Relaxed structures from a DFT study of gaseous Al(allyl); name: (allyl)aluminium

They can include metastable forms and fragments. An ion may have rearranged or come apart. Learned potentials proposed many of the starting structures.

The neutral form of Al(allyl) (1 Al, 3 C and 5 H atoms, singlet), relaxed in ωB97X-D3(BJ):
9
pbc="F F F"
Al -0.614 -1.058 -1.328
C -0.879 0.86 -0.174
C -0.062 0.034 0.606
C 1.058 -0.639 0.094
H -1.808 1.244 0.225
H -0.431 1.462 -0.966
H -0.511 -0.384 1.506
H 1.578 -1.368 0.702
H 1.67 -0.151 -0.665

The cation of Al(allyl) (1 Al, 3 C and 5 H atoms, charge +1, doublet), relaxed in ωB97X-D3(BJ):
9
pbc="F F F"
Al -0.578 -1.146 -2.117
C 0.864 -0.328 -0.584
C 0.011 0.6 0.077
C -0.789 0.257 1.125
H 1.642 0.04 -1.252
H 1.075 -1.284 -0.1
H -0.012 1.622 -0.292
H -1.414 0.993 1.618
H -0.798 -0.753 1.524
